Relaxed structures: Im-3m Nb(100) on Pnna GeAsSe(001)

10 cells of Nb(100) on 2 of GeAsSe(001), with [013] along [100]; the film is strained by −2.2% and −2.3% in the plane and +2.8% along its normal. The learned potential PET-MAD placed the film on the substrate, for up to three pairs of terminations. DFT then relaxed up to 6 Å on each side of the interface, with the rest of the substrate held and the rest of the film rigid, and the same atoms of each slab alone.

The interface (As32Ge32Nb70Se32), relaxed in r2SCAN+rVV10:
166
Lattice="10.1823 0 0 0 10.1889 0 0 0 46.08" pbc="T T F"
Se 4.739 1.583 6.525
Se 9.83 1.583 6.525
Se 2.9 8.609 6.523
Se 7.992 8.609 6.523
As 2.148 4.232 6.801
As 7.239 4.232 6.801
As 0.402 5.965 6.799
As 5.493 5.965 6.799
Ge 3.823 0 8.007
Ge 8.914 0 8.007
Ge 1.03 2.556 8.199
Ge 6.122 2.556 8.199
Ge 1.521 7.64 8.201
Ge 6.612 7.64 8.201
Ge 3.821 5.096 8.403
Ge 8.912 5.096 8.403
As 2.145 0.879 9.599
As 7.237 0.879 9.599
As 0.406 9.315 9.605
As 5.497 9.315 9.605
Se 4.718 3.491 9.879
Se 9.809 3.491 9.879
Se 2.925 6.698 9.879
Se 8.016 6.698 9.879
Se 2.181 3.502 12.502
Se 7.272 3.502 12.502
Se 0.365 6.687 12.502
Se 5.456 6.687 12.502
As 4.691 0.873 12.737
As 9.783 0.873 12.737
As 2.945 9.316 12.737
As 8.037 9.316 12.737
Ge 1.273 5.094 13.988
Ge 6.364 5.094 13.988
Ge 3.595 2.547 14.163
Ge 8.687 2.547 14.163
Ge 4.041 7.642 14.163
Ge 9.133 7.642 14.163
Ge 1.273 0 14.339
Ge 6.364 0 14.339
As 4.691 4.222 15.59
As 9.783 4.222 15.59
As 2.945 5.967 15.59
As 8.037 5.967 15.59
Se 2.181 1.592 15.825
Se 7.272 1.592 15.825
Se 0.365 8.597 15.825
Se 5.456 8.597 15.825
Se 4.726 1.592 18.424
Se 9.818 1.592 18.424
Se 2.91 8.597 18.424
Se 8.002 8.597 18.424
As 2.146 4.222 18.659
As 7.237 4.222 18.659
As 0.4 5.967 18.659
As 5.491 5.967 18.659
Ge 3.818 0 19.909
Ge 8.909 0 19.909
Ge 1.05 2.547 20.085
Ge 6.141 2.547 20.085
Ge 1.496 7.642 20.085
Ge 6.587 7.642 20.085
Ge 3.818 5.094 20.261
Ge 8.909 5.094 20.261
As 2.146 0.873 21.511
As 7.237 0.873 21.511
As 0.4 9.316 21.511
As 5.491 9.316 21.511
Se 4.726 3.502 21.746
Se 9.818 3.502 21.746
Se 2.91 6.687 21.746
Se 8.002 6.687 21.746
As 8.179 9.467 24.243
As 4.272 1.128 24.399
As 0.161 0.349 24.654
Se 1.707 3.549 24.881
Se 6.156 6.191 24.861
Ge 6.689 1.022 25.027
Se 7.938 3.076 25.085
As 3.676 9.004 25.166
Se 0.151 7.049 25.421
Ge 7.696 7.677 26.013
Ge 10.127 2.265 26.191
Ge 2.033 5.657 26.155
Ge 3.854 2.834 26.255
Ge 1.318 9.084 26.321
Ge 5.932 4.404 26.477
Ge 5.389 8.692 27.024
Se 5.876 0.964 27.462
Se 2.355 1.215 28.232
Se 9.176 0.074 28.305
As 1.249 4.477 28.33
As 4.279 5.438 28.415
Se 8.259 3.332 28.458
As 7.498 6.543 28.465
As 3.256 8.355 28.511
Nb 0.222 2.263 29.201
Nb 1.171 9.384 29.424
Nb 3.316 3.285 29.452
Nb 6.312 4.405 29.546
Nb 4.388 0.268 29.577
Nb 5.384 7.466 29.623
Nb 7.247 1.275 29.666
Nb 9.443 5.398 29.669
Nb 2.255 6.397 29.757
Nb 8.386 8.442 29.906
Nb 2.258 1.257 31.183
Nb 9.415 0.303 31.298
Nb 5.306 2.321 31.299
Nb 8.39 3.31 31.282
Nb 1.27 4.296 31.267
Nb 4.328 5.355 31.31
Nb 7.371 6.365 31.396
Nb 0.254 7.406 31.364
Nb 3.3 8.438 31.352
Nb 6.338 9.451 31.39
Nb 0.263 2.286 32.929
Nb 3.283 3.311 32.916
Nb 4.303 0.274 32.958
Nb 7.382 1.301 32.968
Nb 6.351 4.344 32.962
Nb 9.423 5.323 32.968
Nb 2.292 6.36 32.988
Nb 5.337 7.39 33.017
Nb 8.408 8.418 33.006
Nb 1.267 9.457 32.967
Nb 9.419 0.257 34.649
Nb 2.292 1.276 34.649
Nb 5.346 2.295 34.649
Nb 8.401 3.313 34.649
Nb 1.273 4.332 34.649
Nb 4.328 5.351 34.649
Nb 7.383 6.37 34.649
Nb 0.255 7.389 34.649
Nb 3.31 8.408 34.649
Nb 6.365 9.427 34.649
Nb 4.328 0.257 36.346
Nb 7.383 1.276 36.346
Nb 0.255 2.294 36.346
Nb 3.31 3.313 36.346
Nb 6.365 4.332 36.346
Nb 9.419 5.351 36.346
Nb 2.292 6.37 36.346
Nb 5.346 7.389 36.346
Nb 8.401 8.408 36.346
Nb 1.274 9.427 36.346
Nb 9.42 0.255 38.031
Nb 2.292 1.274 38.031
Nb 5.347 2.293 38.031
Nb 8.402 3.312 38.031
Nb 1.274 4.331 38.031
Nb 4.329 5.35 38.031
Nb 7.383 6.369 38.031
Nb 0.256 7.388 38.031
Nb 3.31 8.406 38.031
Nb 6.365 9.425 38.031
Nb 4.327 0.253 39.567
Nb 7.381 1.272 39.567
Nb 0.254 2.291 39.567
Nb 3.308 3.309 39.567
Nb 6.363 4.328 39.567
Nb 9.418 5.347 39.567
Nb 2.29 6.366 39.567
Nb 5.345 7.385 39.567
Nb 8.399 8.404 39.567
Nb 1.272 9.423 39.567

The strained slab of Im-3m Nb(100) alone (Nb70), relaxed in r2SCAN+rVV10:
70
Lattice="10.1823 0 0 0 10.1889 0 0 0 23.04" pbc="T T F"
Nb 4.322 0.271 6.585
Nb 7.376 1.29 6.585
Nb 0.249 2.309 6.585
Nb 3.303 3.328 6.585
Nb 6.358 4.347 6.585
Nb 9.413 5.366 6.585
Nb 2.285 6.385 6.585
Nb 5.34 7.404 6.585
Nb 8.394 8.422 6.585
Nb 1.267 9.441 6.585
Nb 9.412 0.272 8.133
Nb 2.284 1.291 8.133
Nb 5.339 2.31 8.133
Nb 8.394 3.329 8.133
Nb 1.266 4.348 8.133
Nb 4.321 5.367 8.133
Nb 7.375 6.385 8.133
Nb 0.248 7.404 8.133
Nb 3.303 8.423 8.133
Nb 6.357 9.442 8.133
Nb 4.321 0.273 9.795
Nb 7.375 1.292 9.795
Nb 0.248 2.311 9.795
Nb 3.303 3.329 9.795
Nb 6.357 4.348 9.795
Nb 9.412 5.367 9.795
Nb 2.284 6.386 9.795
Nb 5.339 7.405 9.795
Nb 8.394 8.424 9.795
Nb 1.266 9.443 9.795
Nb 9.413 0.274 11.518
Nb 2.285 1.292 11.518
Nb 5.34 2.311 11.518
Nb 8.395 3.33 11.518
Nb 1.267 4.349 11.518
Nb 4.322 5.368 11.518
Nb 7.377 6.387 11.518
Nb 0.249 7.406 11.518
Nb 3.304 8.425 11.518
Nb 6.359 9.444 11.518
Nb 4.322 0.273 13.215
Nb 7.377 1.292 13.215
Nb 0.249 2.311 13.215
Nb 3.304 3.33 13.215
Nb 6.359 4.349 13.215
Nb 9.413 5.368 13.215
Nb 2.286 6.387 13.215
Nb 5.341 7.406 13.215
Nb 8.395 8.425 13.215
Nb 1.268 9.443 13.215
Nb 9.414 0.272 14.899
Nb 2.286 1.291 14.899
Nb 5.341 2.31 14.899
Nb 8.396 3.329 14.899
Nb 1.268 4.348 14.899
Nb 4.323 5.367 14.899
Nb 7.377 6.386 14.899
Nb 0.25 7.404 14.899
Nb 3.304 8.423 14.899
Nb 6.359 9.442 14.899
Nb 4.321 0.27 16.436
Nb 7.375 1.288 16.436
Nb 0.248 2.307 16.436
Nb 3.302 3.326 16.436
Nb 6.357 4.345 16.436
Nb 9.412 5.364 16.436
Nb 2.284 6.383 16.436
Nb 5.339 7.402 16.436
Nb 8.393 8.421 16.436
Nb 1.266 9.44 16.436
